Relaxed structures: Bi(0001) on HfO2(110) (polar orthorhombic hafnia structure)

The metal film is strained to fit the substrate, and the learned potential PET-MAD placed it. DFT then relaxed the substrate's upper half and the film's two nearest planes, with the rest of the film rigid.

The strained film alone (48 Bi atoms), relaxed in r2SCAN+rVV10:
48
Lattice="-7.2482 5.0449 0 -7.2482 -15.1346 0 0 0 32.7201" pbc="T T F"
Bi -7.963 -12.246 17.418
Bi -11.591 -9.714 17.41
Bi -7.039 -7.826 17.417
Bi -10.664 -5.297 17.41
Bi -6.135 -3.411 17.419
Bi -1.617 -1.517 17.413
Bi -9.764 -0.888 17.412
Bi -5.24 1.004 17.411
Bi -8.896 -9.835 18.98
Bi -4.359 -7.94 18.988
Bi -12.533 -7.307 18.968
Bi -7.987 -5.417 18.981
Bi -3.456 -3.526 18.985
Bi -7.085 -1.003 18.981
Bi -2.565 0.887 18.984
Bi -6.189 3.41 18.981
Bi -7.081 -14.219 21.401
Bi -10.705 -11.696 21.401
Bi -6.175 -9.804 21.401
Bi -9.799 -7.282 21.401
Bi -5.269 -5.39 21.401
Bi -8.893 -2.868 21.401
Bi -4.363 -0.976 21.401
Bi -7.987 1.547 21.401
Bi -7.987 -11.906 23.014
Bi -11.611 -9.384 23.014
Bi -7.081 -7.492 23.014
Bi -10.705 -4.97 23.014
Bi -6.175 -3.078 23.014
Bi -1.645 -1.186 23.014
Bi -9.799 -0.556 23.014
Bi -5.269 1.336 23.014
Bi -8.893 -9.594 25.412
Bi -4.363 -7.702 25.412
Bi -12.517 -7.072 25.412
Bi -7.987 -5.18 25.412
Bi -3.457 -3.288 25.412
Bi -7.081 -0.766 25.412
Bi -2.551 1.126 25.412
Bi -6.175 3.649 25.412
Bi -7.081 -14.219 27.025
Bi -10.705 -11.696 27.025
Bi -6.175 -9.804 27.025
Bi -9.799 -7.282 27.025
Bi -5.269 -5.39 27.025
Bi -8.893 -2.868 27.025
Bi -4.363 -0.976 27.025
Bi -7.987 1.547 27.025

The substrate's slab alone (48 Hf and 96 O atoms), relaxed in r2SCAN+rVV10:
144
Lattice="-7.2482 5.0449 0 -7.2482 -15.1346 0 0 0 32.7201" pbc="T T F"
O -6.848 -11.739 5.515
O -9.702 -8.888 5.5
O -6.848 -6.695 5.515
O -9.702 -3.844 5.5
O -2.454 -3.844 5.5
O -6.848 -1.65 5.515
O -2.454 1.201 5.5
O -6.848 3.395 5.515
O -9.609 -11.321 5.671
O -9.609 -6.276 5.671
O -9.609 -1.231 5.671
O -2.361 -1.231 5.671
Hf -11.287 -10.083 5.947
Hf -11.287 -5.038 5.947
Hf -4.039 -5.038 5.947
Hf -4.039 0.007 5.947
Hf -7.954 -10.163 5.973
O -13.192 -9.263 6.04
O -5.944 -9.263 6.04
Hf -7.954 -5.118 5.973
O -5.944 -4.218 6.04
Hf -7.954 -0.073 5.973
Hf -0.706 -0.073 5.973
O -5.944 0.827 6.04
O -11.689 -11.901 6.796
O -11.689 -6.856 6.796
O -4.441 -6.856 6.796
O -4.441 -1.812 6.796
Hf -9.733 -12.626 7.228
Hf -6.286 -12.592 7.247
Hf -9.733 -7.581 7.228
Hf -6.286 -7.548 7.247
Hf -9.733 -2.536 7.228
Hf -6.286 -2.503 7.247
Hf -2.484 -2.536 7.228
Hf -6.286 2.542 7.247
O -8.044 -13.868 7.596
O -8.044 -8.823 7.596
O -8.044 -3.778 7.596
O -8.044 1.267 7.596
O -8.005 -11.325 7.702
O -10.879 -9.372 7.706
O -8.005 -6.28 7.702
O -10.879 -4.327 7.706
O -3.631 -4.327 7.706
O -8.005 -1.235 7.702
O -0.757 -1.235 7.702
O -3.631 0.718 7.706
O -10.331 -11.918 9.101
O -13.146 -8.835 9.059
O -5.897 -8.835 9.059
O -10.331 -6.873 9.101
O -5.897 -3.79 9.059
O -10.331 -1.828 9.101
O -3.083 -1.828 9.101
O -5.897 1.255 9.059
O -5.811 -11.348 9.154
O -5.811 -6.303 9.154
O -5.811 -1.258 9.154
O -5.811 3.787 9.154
Hf -7.611 -10.074 9.394
Hf -7.611 -5.029 9.394
Hf -7.611 0.016 9.394
Hf -0.362 0.016 9.394
Hf -11.4 -10.111 9.566
Hf -11.4 -5.067 9.566
Hf -4.152 -5.066 9.566
Hf -4.152 -0.022 9.566
O -9.432 -9.397 9.977
O -9.432 -4.352 9.977
O -2.184 -4.352 9.977
O -2.184 0.693 9.977
O -7.925 -11.919 10.413
O -7.925 -6.874 10.413
O -7.925 -1.83 10.413
O -7.925 3.215 10.413
Hf -13.213 -7.589 10.815
Hf -5.964 -7.589 10.815
Hf -5.964 -2.544 10.815
Hf -5.964 2.501 10.815
Hf -9.755 -12.595 10.987
Hf -9.755 -7.55 10.987
Hf -9.755 -2.505 10.987
Hf -2.507 -2.505 10.987
O -11.555 -8.825 11.227
O -4.307 -8.825 11.227
O -4.307 -3.78 11.227
O -4.307 1.264 11.227
O -7.035 -14.44 11.28
O -11.469 -11.357 11.321
O -7.035 -9.395 11.28
O -11.469 -6.312 11.321
O -4.221 -6.312 11.321
O -7.035 -4.35 11.28
O -4.221 -1.267 11.321
O -7.035 0.695 11.28
O -6.484 -11.892 12.676
O -9.361 -8.8 12.679
O -6.484 -6.847 12.676
O -9.361 -3.755 12.679
O -2.113 -3.756 12.679
O -6.484 -1.803 12.676
O -2.113 1.289 12.679
O -6.484 3.242 12.676
O -9.322 -11.343 12.784
O -9.322 -6.298 12.784
O -9.322 -1.254 12.784
O -2.074 -1.254 12.784
Hf -11.079 -10.068 13.134
Hf -11.079 -5.023 13.134
Hf -3.831 -5.023 13.134
Hf -3.831 0.022 13.134
Hf -7.632 -10.102 13.153
Hf -7.632 -5.057 13.153
Hf -7.632 -0.012 13.153
Hf -0.384 -0.012 13.153
O -12.924 -9.377 13.584
O -5.676 -9.377 13.584
O -5.676 -4.332 13.584
O -5.676 0.713 13.584
O -11.421 -11.783 14.342
O -11.421 -6.738 14.342
O -4.173 -6.738 14.342
O -4.173 -1.693 14.342
Hf -9.412 -12.684 14.407
Hf -6.078 -12.604 14.434
Hf -9.412 -7.639 14.407
Hf -6.078 -7.559 14.434
Hf -9.412 -2.594 14.407
Hf -2.164 -2.594 14.407
Hf -6.078 -2.514 14.434
Hf -6.078 2.531 14.434
O -7.757 -13.842 14.709
O -7.757 -8.797 14.709
O -7.756 -3.752 14.709
O -7.757 1.293 14.709
O -7.664 -11.409 14.882
O -10.518 -9.215 14.865
O -7.664 -6.364 14.882
O -10.518 -4.17 14.865
O -3.27 -4.17 14.865
O -7.664 -1.319 14.882
O -3.27 0.875 14.865
O -7.664 3.726 14.882

The strained film alone (48 Bi atoms), relaxed in r2SCAN+rVV10:
48
Lattice="-7.2482 5.0449 0 -7.2482 -15.1346 0 0 0 32.7201" pbc="T T F"
Bi -7.835 -12.997 16.82
Bi -11.459 -10.475 16.82
Bi -6.929 -8.583 16.82
Bi -10.553 -6.061 16.82
Bi -6.023 -4.169 16.82
Bi -1.493 -2.277 16.82
Bi -9.647 -1.646 16.82
Bi -5.117 0.246 16.82
Bi -8.779 -10.588 18.388
Bi -4.249 -8.696 18.388
Bi -12.403 -8.066 18.388
Bi -7.873 -6.174 18.388
Bi -3.343 -4.282 18.388
Bi -6.967 -1.76 18.388
Bi -2.437 0.132 18.388
Bi -6.061 2.655 18.388
Bi -10.591 -12.394 20.845
Bi -6.06 -10.503 20.845
Bi -14.215 -9.872 20.845
Bi -9.685 -7.98 20.845
Bi -5.154 -6.088 20.845
Bi -8.779 -3.566 20.845
Bi -4.248 -1.674 20.845
Bi -7.873 0.848 20.845
Bi -7.873 -12.605 22.458
Bi -11.497 -10.082 22.458
Bi -6.967 -8.19 22.458
Bi -10.591 -5.668 22.458
Bi -6.061 -3.776 22.458
Bi -1.53 -1.884 22.458
Bi -9.685 -1.254 22.458
Bi -5.155 0.638 22.458
Bi -8.779 -10.292 24.857
Bi -4.248 -8.401 24.857
Bi -12.403 -7.77 24.857
Bi -7.873 -5.878 24.857
Bi -3.342 -3.986 24.857
Bi -6.967 -1.464 24.857
Bi -2.436 0.428 24.857
Bi -6.06 2.95 24.857
Bi -10.591 -12.394 26.469
Bi -6.06 -10.503 26.469
Bi -14.215 -9.872 26.469
Bi -9.685 -7.98 26.469
Bi -5.154 -6.088 26.469
Bi -8.779 -3.566 26.469
Bi -4.248 -1.674 26.469
Bi -7.873 0.848 26.469
